Crystal record: InHfN2F (P-6m2)

InHfN2F was derived from GaHfN2F (P-6m2; itself a randomly generated crystal) by replacing Ga by In.

PBE: plane-wave DFT (VASP), gave the structure
G0W0@PBE: many-body GW (VASP), at the PBE geometry
PET-MAD-S 1.6: machine-learned potential, relaxed for itself
HSE06@PBE: hybrid DFT (GPAW), at the PBE geometry

Computing times, on virtual CPUs of a shared server
Method | k-points | One run
PBE (VASP) | 12×12×6 | not given
MS2 (VASP) | 12×12×6 | not given
HSE06@PBE (GPAW) | 7×7×3 | 3.5 min on 4 CPUs
G0W0@PBE (VASP) | 5×5×3 | not given
PET-MAD-S 1.6 | n/a | under 1 s on 1 CPU
One run is the wall time to compute the 5-atom cell from scratch, at fixed geometry with those k-points, plus any analysis of its bands, orbitals and charges, which differs between methods.

A machine-learned potential finds that this structure, once disturbed, distorts and gains at least 343 meV per atom. The G0W0@PBE gap is rough, as its k-mesh is coarse. In PBE, the valence edge lies off the points of symmetry and was only roughly located, which at times puts the hole mass 10% or more off.

data_InHfN2F
_symmetry_space_group_name_H-M 'P-6m2'
_symmetry_Int_Tables_number 187
_cell_length_a 3.558
_cell_length_b 3.558
_cell_length_c 6.535
_cell_angle_alpha 90
_cell_angle_beta 90
_cell_angle_gamma 120
loop_
_atom_site_label
_atom_site_fract_x
_atom_site_fract_y
_atom_site_fract_z
N1 0 0 0.323
F1 0.3333 0.6667 0
In1 0 0 0
Hf1 0.3333 0.6667 0.5

Hf has 6 N at 2.36 Å; In has 3 F at 2.05 and 2 N at 2.11 Å.

Property | Method and value
Band gap (eV) | PBE gives 0.57, G0W0@PBE gives 1.07, HSE06@PBE gives 1.50
Formation energy (eV/atom) | PBE gives −0.834, PET-MAD-S 1.6 gives −1.063
Volume per atom (Å³) | PBE gives 14.33, PET-MAD-S 1.6 gives 13.93
Harmonic-mean electron mass (m_e) | PBE gives 0.085
Harmonic-mean hole mass (m_e) | PBE gives 0.13

In PBE the gap is nearly direct; the valence edge is mainly N p.

At 0 K, PET-MAD-S 1.6 finds it unstable against strain.